Relaxed point defects in MgZnSeS (P3m1)

Each is one defect in a periodic cell, named by the atoms that it adds and removes. Nearby atoms may have rearranged, and its site needn't be the most stable one. Unless it was free, the lattice is the bulk crystal's, which may come from another functional.

Cl in place of one S atom (ClMg12S11Se12Zn12, charge -1), relaxed in r2SCAN:
48
Lattice="8.0343 0 -6.5249 -4.0172 6.9579 -6.5249 4.0172 6.9579 6.5249" pbc="T T T"
Zn 5.922 5.813 -9.923
Zn 2.13 5.873 -9.894
Se 4.043 7.143 -9.211
Se 0.029 6.962 -9.09
Se 6.058 3.511 -9.018
Se 6.156 10.547 -8.967
Mg 3.957 6.953 -6.66
Cl 7.889 1.664 -6.515
Mg 2.087 3.494 -6.51
Mg -0.058 6.94 -6.491
Mg 7.996 6.95 -6.527
Mg 5.952 10.332 -6.43
Mg 6.214 3.475 -6.306
S -2.022 5.676 -5.781
S 5.95 5.86 -5.767
S 4.094 2.325 -5.727
S 1.985 5.805 -5.739
S 3.916 9.227 -5.744
S -0.146 9.278 -5.739
S 8.049 9.263 -5.732
S 5.975 12.639 -5.72
Zn 8.103 3.39 -4.03
Zn 4.019 2.349 -3.37
Zn 2.005 5.793 -3.376
Zn 5.981 5.843 -3.412
Zn -0.016 9.292 -3.402
Zn 4.051 9.273 -3.414
Zn 8.097 9.313 -3.379
Se -0.029 6.96 -2.601
Se 8.068 6.967 -2.609
Se 2.044 10.432 -2.598
Se 6.057 10.458 -2.577
Se 2.006 3.495 -2.476
Se 5.991 3.542 -2.545
Se 4.001 6.991 -2.547
Mg -0.058 13.263 -0.385
Mg 5.927 3.447 0.012
Mg 4.085 6.958 0.042
Mg 8.107 6.966 -0.019
Mg 2.067 10.332 -0.002
Mg 1.712 3.443 0.248
S 6.108 5.775 0.696
S 2.027 5.856 0.667
S 4.102 9.282 0.773
Zn 2.018 5.793 2.99
Zn 6.135 5.771 3.02
Zn 4.046 9.348 3.127
Se 4.079 6.915 3.663

Cl in place of one S atom (ClMg12S11Se12Zn12, atomic moments summing to 0.5 μB), loosely relaxed in r2SCAN:
48
Lattice="8.0343 0 -6.5249 -4.0172 6.9579 -6.5249 4.0172 6.9579 6.5249" pbc="T T T"
Se 6.026 3.491 -9.205
Se -0.004 6.961 -9.114
Se 4.021 6.935 -9.049
Se 6.187 10.546 -8.965
Mg 5.873 3.552 -6.666
Mg 4.015 6.939 -6.493
Mg 8.012 6.943 -6.543
Mg -0.009 6.952 -6.531
Mg 1.981 10.414 -6.509
Cl 7.943 2.27 -6.422
Mg 6.037 10.455 -6.435
S 4.013 2.31 -5.776
S -2.04 5.814 -5.793
S 1.989 5.786 -5.769
S 8.046 9.249 -5.775
S 4.011 9.269 -5.763
S 6.03 5.77 -5.738
S -0.043 9.26 -5.737
S 6.007 12.79 -5.713
Zn 8.049 9.258 -3.45
Zn 4.068 2.325 -3.421
Zn 8.182 2.383 -3.389
Zn -2.052 5.837 -3.445
Zn 2.001 5.824 -3.434
Zn 6.034 5.772 -3.387
Zn 0.009 9.295 -3.389
Zn 4.047 9.272 -3.434
Zn 6.046 12.771 -3.367
Se 2.038 3.495 -2.633
Se -0.021 6.958 -2.601
Se 4.017 6.958 -2.6
Se 8.052 6.958 -2.592
Se 2.05 10.438 -2.603
Se 6.047 10.425 -2.6
Se 6.018 3.481 -2.547
Mg -0.041 13.739 -0.162
Mg 2.057 3.493 -0.065
Mg 4 6.942 -0.01
Mg 8.02 6.947 -0.011
Mg 1.998 10.437 -0.016
Mg 6.013 10.429 -0.013
S 1.981 5.768 0.74
S 6.017 5.788 0.734
S 4.005 9.269 0.725
Zn 2.022 5.802 3.083
Zn 6.054 5.781 3.062
Zn 4.046 9.317 3.062
Se 4.042 6.977 3.823

Cl in place of one S atom (ClMg24S23Se24Zn24, charge +1), relaxed in r2SCAN:
96
Lattice="0 0 13.0497 12.0515 6.9579 0 0 13.9159 0" pbc="T T T"
Mg 4.01 6.961 0.01
Mg 2.01 10.434 0.01
Mg 6.021 10.429 0.011
Mg 8.036 13.917 0.01
Mg 6.024 17.384 0.012
Mg 10.032 17.394 0.011
Cl 12.047 9.275 0.674
S 1.985 5.792 0.766
S 6.009 5.786 0.766
S 10.033 5.816 0.762
S 4.014 9.276 0.769
S 8.044 9.261 0.768
S 6.034 12.746 0.766
S 10.059 12.747 0.766
S 2.01 12.773 0.762
S 3.998 16.219 0.767
S 8.03 16.232 0.767
S 12.046 16.248 0.769
Zn 1.998 5.844 3.109
Zn 6.012 5.785 3.103
Zn 9.999 5.782 3.105
Zn 7.999 9.249 3.11
Zn 4.019 9.277 3.106
Zn 2.049 12.739 3.104
Zn 6.037 12.746 3.103
Zn 10.051 12.8 3.108
Zn 4.047 16.206 3.109
Zn 8.029 16.235 3.104
Zn 12.048 16.252 3.107
Zn 12.05 9.279 3.638
Se 2.05 3.506 3.947
Se 8.018 6.947 3.949
Se 4.016 6.959 3.946
Se 2.012 10.437 3.946
Se 6.024 10.434 3.948
Se 9.999 10.462 3.948
Se 4.031 13.905 3.949
Se 8.036 13.918 3.947
Se 6.025 17.389 3.947
Se 10.036 17.395 3.947
Se 12.05 20.824 3.944
Se 12.05 13.935 3.951
Mg 8.022 6.95 6.545
Mg 4.018 6.961 6.541
Mg 2.008 10.429 6.541
Mg 6.016 10.436 6.543
Mg 4.023 13.908 6.546
Mg 8.029 13.918 6.541
Mg 12.048 13.926 6.547
Mg 6.028 17.392 6.542
Mg 10.036 17.39 6.542
Mg 2.034 3.494 6.566
Mg 10.012 10.45 6.565
Mg 12.049 20.841 6.562
S 12.049 9.276 7.241
S 2.004 5.808 7.294
S 6.017 5.792 7.295
S 10.031 5.793 7.294
S 4.015 9.276 7.296
S 8.021 9.269 7.294
S 2.014 12.75 7.294
S 6.028 12.751 7.294
S 10.041 12.764 7.294
S 4.023 16.228 7.295
S 8.031 16.233 7.294
S 12.047 16.241 7.296
Zn 2.007 5.824 9.629
Zn 6.017 5.787 9.632
Zn 10.02 5.784 9.63
Zn 4.02 9.278 9.633
Zn 8.011 9.27 9.629
Zn 12.049 9.276 9.581
Zn 2.031 12.741 9.63
Zn 6.033 12.749 9.632
Zn 10.043 12.779 9.629
Zn 4.037 16.232 9.63
Zn 8.03 16.235 9.631
Zn 12.049 16.245 9.633
Se 0.001 0.004 10.431
Se 1.999 3.478 10.434
Se 10.049 10.433 10.434
Se -0.001 6.966 10.466
Se 4.018 6.959 10.474
Se 8.025 6.956 10.463
Se 2.01 10.435 10.475
Se 6.025 10.436 10.476
Se 4.026 13.916 10.463
Se 8.035 13.917 10.476
Se 6.027 17.391 10.477
Se 10.039 17.393 10.476
Mg 2.101 3.534 12.984
Mg 8.005 6.942 13.043
Mg 9.946 10.486 12.985
Mg 4.038 13.9 13.042
Mg 12.047 13.942 13.045
Mg 12.047 20.761 12.982

Cl in place of one S atom (ClMg12S11Se12Zn12, charge +1), relaxed in HSE06:
48
Lattice="8.0343 0 -6.5249 -4.0172 6.9579 -6.5249 4.0172 6.9579 6.5249" pbc="T T T"
Zn 4.016 9.271 -9.417
Se 6.044 3.479 -9.138
Se 4.027 6.905 -9.096
Se -0.016 6.959 -9.122
Se 6.065 10.472 -9.104
Mg 5.933 3.52 -6.589
Mg 0.013 6.932 -6.539
Mg 4.023 6.927 -6.487
Mg 6.038 10.452 -6.49
Cl 8.028 2.307 -5.862
S 4.017 2.307 -5.777
S -2.017 5.809 -5.785
S 2.011 5.769 -5.782
S 6.057 5.784 -5.775
S -0.023 9.251 -5.775
S 4.007 9.274 -5.815
S 8.045 9.279 -5.784
S 6.019 12.786 -5.768
Zn 4.01 9.293 -3.457
Zn 3.994 2.304 -3.434
Zn -1.978 5.805 -3.444
Zn 2.024 5.79 -3.441
Zn 6.056 5.844 -3.431
Zn 0.039 9.28 -3.432
Zn 8.041 9.28 -3.445
Zn 6.004 12.769 -3.422
Se 2.01 3.478 -2.596
Se 5.986 3.51 -2.589
Se 0.016 6.965 -2.612
Se 4.022 6.968 -2.617
Se 8.039 6.979 -2.584
Se 2.019 10.44 -2.596
Se 6.03 10.443 -2.624
Mg 2.097 3.529 -0.054
Mg -0.006 13.802 -0.089
Mg 5.995 3.477 0.01
Mg 8.007 6.946 -0.004
Mg 0 6.976 -0.036
Mg 4.003 6.959 -0.025
Mg 2.016 10.436 -0.01
Mg 6.024 10.421 -0.043
S 1.985 5.794 0.741
S 6.002 5.791 0.738
S 4.021 9.274 0.73
Zn 1.978 5.84 3.081
Zn 6.026 5.777 3.076
Zn 4.044 9.293 3.061
Se 4.017 6.97 3.899

Cl in place of one S atom (ClMg12S11Se12Zn12, atomic moments summing to 0.5 μB), relaxed in HSE06:
48
Lattice="8.0343 0 -6.5249 -4.0172 6.9579 -6.5249 4.0172 6.9579 6.5249" pbc="T T T"
Se 6.026 3.506 -9.227
Se -0.009 6.966 -9.113
Se 4.019 6.965 -9.038
Se 6.178 10.547 -8.96
Mg 5.866 3.554 -6.676
Mg 4.018 6.939 -6.477
Mg -0.012 6.953 -6.53
Mg 1.986 10.416 -6.529
Cl 7.934 2.262 -6.408
Mg 6.034 10.45 -6.422
S 4.006 2.309 -5.783
S -2.042 5.808 -5.802
S 1.988 5.785 -5.777
S 8.042 9.243 -5.769
S 4.003 9.27 -5.764
S 6.04 5.773 -5.75
S -0.027 9.263 -5.742
S 6.014 12.788 -5.725
Zn 4.054 2.328 -3.426
Zn 8.191 2.396 -3.353
Zn 2.023 5.805 -3.434
Zn 6.034 5.784 -3.39
Zn -2.063 5.859 -3.449
Zn 8.038 9.241 -3.437
Zn 0.016 9.306 -3.388
Zn 4.03 9.278 -3.427
Zn 6.056 12.799 -3.375
Se 2.04 3.489 -2.616
Se 6.028 3.478 -2.561
Se 8.042 6.945 -2.579
Se 0 6.956 -2.616
Se 4.021 6.968 -2.583
Se 2.047 10.432 -2.586
Se 6.042 10.442 -2.61
Mg -0.038 13.731 -0.182
Mg 2.054 3.484 -0.04
Mg -0.02 6.947 -0.041
Mg 4 6.941 0.002
Mg 8.022 6.944 -0.001
Mg 1.998 10.428 -0.005
Mg 6.017 10.432 -0.032
S 1.97 5.768 0.73
S 6.022 5.781 0.731
S 4.017 9.274 0.72
Zn 1.996 5.799 3.077
Zn 6.053 5.76 3.069
Zn 4.064 9.305 3.065
Se 4.039 6.955 3.813

Cl in place of one S atom (ClMg12S11Se12Zn12, charge -1), loosely relaxed in HSE06:
48
Lattice="8.0343 0 -6.5249 -4.0172 6.9579 -6.5249 4.0172 6.9579 6.5249" pbc="T T T"
Zn 5.914 5.837 -9.921
Zn 2.136 5.859 -9.91
Se 4.027 7.17 -9.212
Se 0.039 6.958 -9.096
Se 6.085 3.521 -9.026
Se 6.153 10.561 -8.972
Mg 3.959 6.943 -6.665
Cl 7.891 1.66 -6.51
Mg 2.093 3.494 -6.532
Mg -0.054 6.942 -6.495
Mg 7.996 6.952 -6.54
Mg 5.956 10.328 -6.435
Mg 6.218 3.488 -6.316
S -2.019 5.679 -5.78
S 5.955 5.869 -5.753
S 3.916 9.22 -5.754
S 4.1 2.331 -5.737
S 1.987 5.798 -5.748
S -0.144 9.283 -5.75
S 8.049 9.259 -5.718
S 5.975 12.638 -5.736
Zn 8.088 3.408 -4.007
Zn 3.978 2.345 -3.377
Zn 2.022 5.782 -3.381
Zn 5.983 5.833 -3.389
Zn -0.016 9.298 -3.402
Zn 4.022 9.277 -3.416
Zn 8.113 9.308 -3.353
Se -0.017 6.956 -2.608
Se 8.059 6.961 -2.6
Se 2.026 10.428 -2.581
Se 6.049 10.441 -2.589
Se 1.993 3.5 -2.457
Se 5.971 3.514 -2.545
Se 4.007 6.996 -2.54
Mg -0.05 13.261 -0.385
Mg 5.931 3.445 0.003
Mg 4.089 6.959 0.048
Mg 8.104 6.97 -0.016
Mg 2.063 10.332 0.008
Mg 1.709 3.45 0.254
S 6.111 5.77 0.698
S 2.025 5.862 0.663
S 4.11 9.287 0.761
Zn 6.137 5.749 3.031
Zn 2.016 5.822 2.994
Zn 4.063 9.33 3.121
Se 4.09 6.905 3.677

Ru in place of one Zn atom (Mg12RuS12Se12Zn11, atomic moments summing to 3.4 μB), loosely relaxed in r2SCAN:
48
Lattice="8.0343 0 -6.5249 -4.0172 6.9579 -6.5249 4.0172 6.9579 6.5249" pbc="T T T"
Se 6.031 3.462 -9.125
Se 4.033 6.872 -9.109
Se 0.001 6.968 -9.113
Se 6.13 10.493 -9.054
Mg 5.988 3.481 -6.546
Mg -0.009 6.949 -6.524
Mg 4.002 6.945 -6.52
Mg 8.026 6.948 -6.528
Mg 6.032 10.433 -6.484
S 8.012 2.306 -5.89
S 3.996 2.315 -5.774
S -2.016 5.788 -5.773
S 1.996 5.788 -5.767
S 6.015 5.795 -5.774
S -0.007 9.267 -5.768
S 4.006 9.27 -5.779
S 8.041 9.263 -5.765
S 6.01 12.756 -5.759
Ru 8.065 2.341 -3.454
Zn 3.988 2.322 -3.436
Zn -1.982 5.771 -3.433
Zn 2.012 5.806 -3.427
Zn 6.011 5.846 -3.433
Zn 0.046 9.276 -3.43
Zn 4.02 9.29 -3.442
Zn 8.044 9.275 -3.427
Zn 6.005 12.738 -3.422
Se 2.006 3.492 -2.592
Se 5.956 3.545 -2.59
Se 0.004 6.962 -2.592
Se 4.002 6.984 -2.594
Se 8.044 6.959 -2.595
Se 6.03 10.427 -2.595
Se 2.03 10.453 -2.593
Mg 2.011 3.478 -0.003
Mg 6.011 3.476 0.001
Mg 4.014 6.957 -0.005
Mg 8.026 6.956 -0.007
Mg 2.006 10.429 -0.002
Mg 6.007 10.431 -0.006
Mg -0.013 13.881 -0.025
S 2.006 5.796 0.743
S 6.021 5.795 0.75
S 4.008 9.27 0.76
Zn 2.025 5.826 3.079
Zn 6.04 5.808 3.089
Zn 4.027 9.282 3.101
Se 4.032 6.963 3.916

Ru in place of one Zn atom (Mg12RuS12Se12Zn11, charge +2), loosely relaxed in r2SCAN:
48
Lattice="8.0343 0 -6.5249 -4.0172 6.9579 -6.5249 4.0172 6.9579 6.5249" pbc="T T T"
Se 4.007 7.033 -9.15
Se 6.006 10.414 -9.151
Se 6.027 3.497 -9.091
Se -0.023 6.938 -9.112
Mg 5.968 3.499 -6.513
Mg 0.006 6.933 -6.521
Mg 2.022 10.437 -6.46
Mg 4.002 6.971 -6.444
Mg 6.02 10.431 -6.444
S 3.999 2.31 -5.779
S -2.003 5.791 -5.762
S 2.012 5.782 -5.78
S 6.031 5.81 -5.811
S 0.007 9.261 -5.804
S 4.015 9.28 -5.751
S 8.035 9.288 -5.779
S 6.006 12.767 -5.797
S 8.041 2.326 -5.651
Zn 3.929 2.234 -3.477
Zn -1.901 5.78 -3.457
Zn 2.036 5.767 -3.45
Zn 6.042 5.896 -3.499
Zn 0.08 9.217 -3.492
Zn 5.918 12.724 -3.487
Ru 8.053 2.33 -3.385
Zn 4.014 9.277 -3.407
Zn 8.033 9.315 -3.448
Se 6.084 3.441 -2.642
Se 2.013 3.454 -2.574
Se 4.029 6.935 -2.598
Se 0.039 6.956 -2.594
Se 8.023 6.987 -2.604
Se 1.991 10.446 -2.593
Se 6.03 10.465 -2.595
Mg 2.061 3.515 0.002
Mg 0.012 6.977 -0.006
Mg 4.016 6.965 -0.005
Mg 8.008 6.96 -0.019
Mg 2.013 10.43 0.004
Mg 6.006 10.429 -0.002
Mg 0.007 13.86 0.012
S 6.016 5.796 0.736
S 2.006 5.807 0.751
S 4.01 9.271 0.761
Zn 6 5.788 3.062
Zn 1.98 5.895 3.056
Zn 4.001 9.263 3.081
Se 4.007 6.946 3.956

Ru in place of one Zn atom (Mg12RuS12Se12Zn11, charge +4, atomic moments summing to 1.6 μB), loosely relaxed in r2SCAN:
48
Lattice="8.0343 0 -6.5249 -4.0172 6.9579 -6.5249 4.0172 6.9579 6.5249" pbc="T T T"
Se 4.007 7.08 -9.183
Se 5.972 10.395 -9.22
Se 6.022 3.454 -9.077
Se -0.03 6.943 -9.093
Mg 5.927 3.522 -6.514
Mg 0.014 6.925 -6.508
Mg 4.004 6.971 -6.364
Mg 2.028 10.449 -6.385
Mg 6.03 10.438 -6.39
S 3.995 2.311 -5.776
S 2.015 5.774 -5.779
S 6.046 5.812 -5.801
S 0.015 9.253 -5.799
S 4.024 9.286 -5.751
S 8.041 9.297 -5.782
S 6 12.781 -5.807
S -1.998 5.792 -5.749
S 8.035 2.331 -5.62
Zn 3.794 2.18 -3.52
Zn -1.795 5.675 -3.487
Zn 2.03 5.754 -3.464
Zn 6.031 6.011 -3.522
Zn 0.183 9.17 -3.512
Zn 8.012 9.314 -3.466
Zn 5.801 12.663 -3.533
Ru 8.055 2.326 -3.387
Zn 4.005 9.276 -3.414
Se 6.127 3.401 -2.674
Se 1.989 3.465 -2.558
Se 4.009 6.939 -2.592
Se 0.039 6.954 -2.574
Se 8.037 6.985 -2.596
Se 2.002 10.468 -2.589
Se 6.032 10.46 -2.589
Mg 2.103 3.535 0.004
Mg 0.025 6.989 0.014
Mg 4.02 6.981 0.003
Mg 7.998 6.968 -0.014
Mg 2.023 10.429 0.009
Mg 5.998 10.426 0.004
Mg 0.014 13.821 0.011
S 2.015 5.81 0.748
S 6.013 5.809 0.728
S 4.01 9.276 0.767
Zn 5.993 5.792 3.038
Zn 2.005 6.01 3.015
Zn 3.993 9.248 3.064
Se 4.029 6.947 3.97

Ru in place of one Zn atom (Mg12RuS12Se12Zn11, charge -2, atomic moments summing to 1.8 μB), relaxed in r2SCAN:
48
Lattice="8.0343 0 -6.5249 -4.0172 6.9579 -6.5249 4.0172 6.9579 6.5249" pbc="T T T"
Mg 4.011 6.945 -12.808
Se 4.01 7.106 -9.228
Se 5.921 10.366 -9.235
Se 5.961 3.518 -9.092
Se 0.017 6.972 -9.129
Mg 3.988 6.991 -6.663
Mg 6.006 10.397 -6.671
S 7.982 2.317 -6.576
Mg 1.966 3.482 -6.485
Mg 8.02 6.926 -6.537
Mg -0.012 6.973 -6.535
Mg 5.971 3.5 -6.357
S -1.966 5.749 -5.754
S 2.014 5.819 -5.777
S 5.965 5.865 -5.767
S 0.083 9.279 -5.758
S 4.011 9.279 -5.787
S 7.998 9.26 -5.785
S 5.987 12.668 -5.763
S 3.946 2.297 -5.741
Ru 8.059 2.319 -4.293
Zn 4.051 2.399 -3.375
Zn 6.011 5.739 -3.406
Zn -2.074 5.828 -3.393
Zn 2.035 5.781 -3.416
Zn -0.032 9.319 -3.401
Zn 4.029 9.286 -3.448
Zn 8.033 9.294 -3.427
Zn 6.091 12.774 -3.405
Zn 0.008 2.323 -3.241
Se 6.158 3.422 -2.702
Se 0.006 6.958 -2.605
Se 4.03 6.982 -2.57
Se 8.038 6.954 -2.605
Se 2.03 10.428 -2.57
Se 6.014 10.437 -2.566
Se 2.056 3.518 -2.515
Mg 6.053 3.481 -0.141
Mg 4.042 6.968 0.038
Mg 8.057 6.954 -0.011
Mg 2.011 10.393 0.038
Mg 1.98 3.454 0.327
S 6.048 5.772 0.75
S 2.021 5.852 0.78
S 4.011 9.265 0.852
Zn 2.055 5.747 3.143
Zn 6.03 5.801 3.11
Se 4.038 6.897 3.987

Ru in place of one Zn atom (Mg12RuS12Se12Zn11, charge -4), loosely relaxed in r2SCAN:
48
Lattice="8.0343 0 -6.5249 -4.0172 6.9579 -6.5249 4.0172 6.9579 6.5249" pbc="T T T"
Mg 4.127 7.064 -12.736
Ru 4.628 9.051 -10.529
Se 6.008 3.602 -9.268
Se -0.021 6.943 -9.187
Se 3.86 7.009 -8.927
Se 5.929 10.57 -8.885
Mg 5.846 3.571 -6.736
Mg 0.055 6.954 -6.618
Mg 3.997 6.96 -6.445
Mg 6.106 10.421 -6.417
S 7.794 2.41 -6.228
S 0.211 9.285 -6
S -1.885 5.687 -5.913
S 3.963 2.318 -5.766
S 2 5.748 -5.7
S 6.011 5.814 -5.742
S 8.07 9.177 -5.723
S 4.091 9.265 -5.675
S 6.101 12.735 -5.662
Zn -2.195 6.872 -3.875
Zn -0.907 9.03 -3.899
Zn 4.127 2.394 -3.384
Zn 6.1 5.674 -3.39
Zn 8.114 9.269 -3.368
Zn 1.998 12.647 -3.385
Zn 1.981 5.746 -3.329
Zn 3.96 9.272 -3.335
Zn 6.066 12.734 -3.313
Zn -0.007 2.322 -3.247
Se 6.321 3.326 -2.82
Se 4.07 6.892 -2.553
Se 0.05 6.97 -2.557
Se 1.949 10.355 -2.594
Se 2.086 3.456 -2.489
Se 8.056 6.966 -2.529
Se 6.018 10.372 -2.532
Mg 6.233 3.44 -0.239
Mg 0.021 6.871 -0.023
Mg 4.067 6.872 0.038
Mg 2.036 10.326 -0.038
Mg 5.965 10.399 0.046
Mg 8.13 6.94 0.061
Mg 1.934 3.337 0.382
S 6.105 5.72 0.731
S 2.046 5.786 0.833
S 4.027 9.179 0.826
Zn 2.087 5.794 3.204
Se 4.084 6.94 4.026

Ru in place of one Zn atom (Mg12RuS12Se12Zn11, charge -3, atomic moments summing to 0.9 μB), loosely relaxed in r2SCAN:
48
Lattice="8.0343 0 -6.5249 -4.0172 6.9579 -6.5249 4.0172 6.9579 6.5249" pbc="T T T"
Ru 4.545 9.063 -10.429
Zn 2.056 5.817 -9.852
Se 6.029 3.609 -9.243
Se -0.02 6.953 -9.18
Se 3.883 7.002 -8.874
Se 5.995 10.564 -8.854
Mg 5.906 3.545 -6.714
Mg 2.188 10.396 -6.695
Mg 0.058 6.94 -6.616
Mg -3.933 6.987 -6.464
Mg 4.026 6.961 -6.378
Mg 6.108 10.418 -6.363
S 7.879 2.358 -6.153
S 0.163 9.27 -5.95
S -1.926 5.727 -5.906
S 3.998 2.315 -5.774
S 2.004 5.755 -5.705
S 6.036 5.788 -5.722
S 8.087 9.186 -5.698
S 6.111 12.757 -5.673
S 4.085 9.273 -5.64
Zn -2.229 6.844 -3.863
Zn -0.943 9.002 -3.877
Zn 4.136 2.384 -3.402
Zn 6.081 5.678 -3.372
Zn 2.026 12.621 -3.383
Zn 1.975 5.784 -3.344
Zn 3.98 9.312 -3.296
Zn 8.132 9.278 -3.344
Se 6.28 3.339 -2.75
Se 2.072 3.455 -2.554
Se 0.02 6.97 -2.566
Se 1.949 10.356 -2.573
Se 4.064 6.911 -2.548
Se 8.045 6.963 -2.526
Se 6.052 10.417 -2.536
Mg 0.014 6.893 -0.021
Mg 4.049 6.87 0.047
Mg 2.035 10.345 -0.028
Mg 5.998 10.403 0.039
Mg 1.999 3.347 0.149
Mg 8.108 6.932 0.063
S 6.091 5.725 0.747
S 2.024 5.737 0.808
S 4.036 9.192 0.796
Zn 2.036 5.774 3.173
Zn 3.986 9.289 3.204
Se 4.066 6.932 3.93

Ru in place of one Zn atom (Mg12RuS12Se12Zn11, charge -1, atomic moments summing to 2.5 μB), loosely relaxed in r2SCAN:
48
Lattice="8.0343 0 -6.5249 -4.0172 6.9579 -6.5249 4.0172 6.9579 6.5249" pbc="T T T"
Se 6.017 3.475 -9.134
Se 4.018 6.903 -9.102
Se 0.015 6.962 -9.113
Se 6.091 10.487 -9.102
Mg 1.998 3.477 -6.515
Mg 6.017 3.475 -6.535
Mg 4.005 6.949 -6.544
Mg 8.024 6.938 -6.524
Mg -0.017 6.964 -6.523
Mg 6.023 10.427 -6.544
S 8.026 2.308 -5.981
S 4.002 2.316 -5.773
S -2.014 5.785 -5.774
S 1.992 5.797 -5.764
S 6.009 5.795 -5.767
S 0.002 9.279 -5.764
S 4.012 9.271 -5.76
S 8.029 9.261 -5.764
S 6.022 12.739 -5.767
Ru 8.045 2.335 -3.542
Zn 4.01 2.343 -3.419
Zn -2.027 5.803 -3.419
Zn 2.005 5.818 -3.419
Zn 6.002 5.785 -3.416
Zn 0.002 9.31 -3.412
Zn 4.022 9.284 -3.422
Zn 8.034 9.27 -3.419
Zn 6.058 12.745 -3.416
Se 1.999 3.504 -2.603
Se 5.964 3.511 -2.581
Se -0.004 6.968 -2.587
Se 4.007 6.978 -2.577
Se 8.032 6.954 -2.592
Se 2.032 10.447 -2.578
Se 6.025 10.42 -2.577
Mg 2.003 3.472 -0.001
Mg 6.02 3.476 -0.022
Mg 4.018 6.954 0.012
Mg 8.045 6.956 -0.004
Mg 2.003 10.426 0.01
S 2.009 5.798 0.751
S 6.032 5.797 0.754
S 4.011 9.272 0.769
Zn 2.035 5.803 3.105
Zn 6.058 5.801 3.097
Zn 4.019 9.283 3.124
Se 4.05 6.958 3.91
Mg 4.01 6.944 6.506

Ru in place of one Zn atom (Mg12RuS12Se12Zn11, charge +1, atomic moments summing to 0.8 μB), loosely relaxed in r2SCAN:
48
Lattice="8.0343 0 -6.5249 -4.0172 6.9579 -6.5249 4.0172 6.9579 6.5249" pbc="T T T"
Se 4.098 6.884 -9.191
Se 5.964 10.398 -9.185
Se 6.056 3.437 -9.078
Se 0.02 6.973 -9.133
Mg 6.006 3.494 -6.483
Mg 0.021 6.937 -6.543
Mg 4.012 6.949 -6.54
Mg 6.01 10.42 -6.519
S 4.004 2.321 -5.78
S -1.975 5.766 -5.784
S 2.024 5.778 -5.791
S 6.033 5.825 -5.803
S 0.004 9.263 -5.809
S 3.991 9.271 -5.812
S 8.032 9.29 -5.794
S 6.009 12.748 -5.816
S 8.028 2.295 -5.637
Zn 3.963 2.313 -3.458
Zn -1.886 5.699 -3.463
Zn 2.039 5.774 -3.453
Zn 6.017 5.947 -3.481
Zn 0.022 9.234 -3.482
Zn 3.977 9.302 -3.461
Zn 8.042 9.321 -3.454
Zn 5.985 12.738 -3.493
Ru 7.948 2.28 -3.334
Se 1.993 3.464 -2.565
Se 5.993 3.599 -2.641
Se 0.034 6.944 -2.614
Se 4.001 6.994 -2.605
Se 8.032 7.006 -2.607
Se 1.971 10.462 -2.621
Se 6.008 10.452 -2.622
Mg 2.019 3.487 0.027
Mg 6.014 3.509 0.006
Mg 0.014 6.973 -0.023
Mg 4.015 6.96 -0.014
Mg 8.019 6.969 -0.02
Mg 2.017 10.416 -0.031
Mg 6.012 10.426 -0.025
Mg 0.021 13.867 0.03
S 2.006 5.802 0.749
S 6.021 5.815 0.75
S 4.015 9.267 0.75
Zn 1.979 5.848 3.074
Zn 6.029 5.829 3.084
Zn 4.021 9.238 3.078
Se 4.009 6.934 3.961

Ru in place of one Zn atom (Mg12RuS12Se12Zn11, charge +2), relaxed in HSE06:
48
Lattice="8.0343 0 -6.5249 -4.0172 6.9579 -6.5249 4.0172 6.9579 6.5249" pbc="T T T"
Se 4.01 7.041 -9.165
Se 5.981 10.409 -9.156
Se 6.034 3.487 -9.085
Se -0.026 6.951 -9.108
Mg 5.969 3.502 -6.51
Mg 0.009 6.933 -6.526
Mg 2.026 10.437 -6.475
Mg 4.002 6.974 -6.446
Mg 6.014 10.427 -6.442
S 3.998 2.315 -5.782
S -2.006 5.795 -5.779
S 2.014 5.779 -5.787
S 6.034 5.813 -5.81
S 0.011 9.265 -5.815
S 4.009 9.28 -5.754
S 8.034 9.287 -5.783
S 6.008 12.765 -5.802
S 8.035 2.322 -5.623
Zn 3.921 2.255 -3.472
Zn -1.892 5.762 -3.47
Zn 6.072 5.905 -3.489
Zn 0.084 9.229 -3.497
Zn 5.905 12.715 -3.482
Ru 8.057 2.32 -3.375
Zn 2.027 5.757 -3.446
Zn 3.989 9.272 -3.401
Zn 8.04 9.302 -3.442
Se 6.107 3.434 -2.653
Se 2.016 3.463 -2.551
Se 4.032 6.925 -2.597
Se 0.034 6.96 -2.601
Se 8.036 6.99 -2.578
Se 1.982 10.447 -2.576
Se 6.024 10.452 -2.597
Mg 2.054 3.513 0.02
Mg 0.008 6.981 -0.025
Mg 4.014 6.966 -0.009
Mg 8.006 6.959 0
Mg 2.012 10.429 0.012
Mg 6.005 10.429 -0.017
Mg 0.002 13.863 -0.001
S 1.998 5.811 0.742
S 6.01 5.792 0.731
S 4.013 9.274 0.754
Zn 6.01 5.774 3.066
Zn 1.973 5.903 3.054
Zn 4.027 9.279 3.083
Se 4.013 6.948 3.952
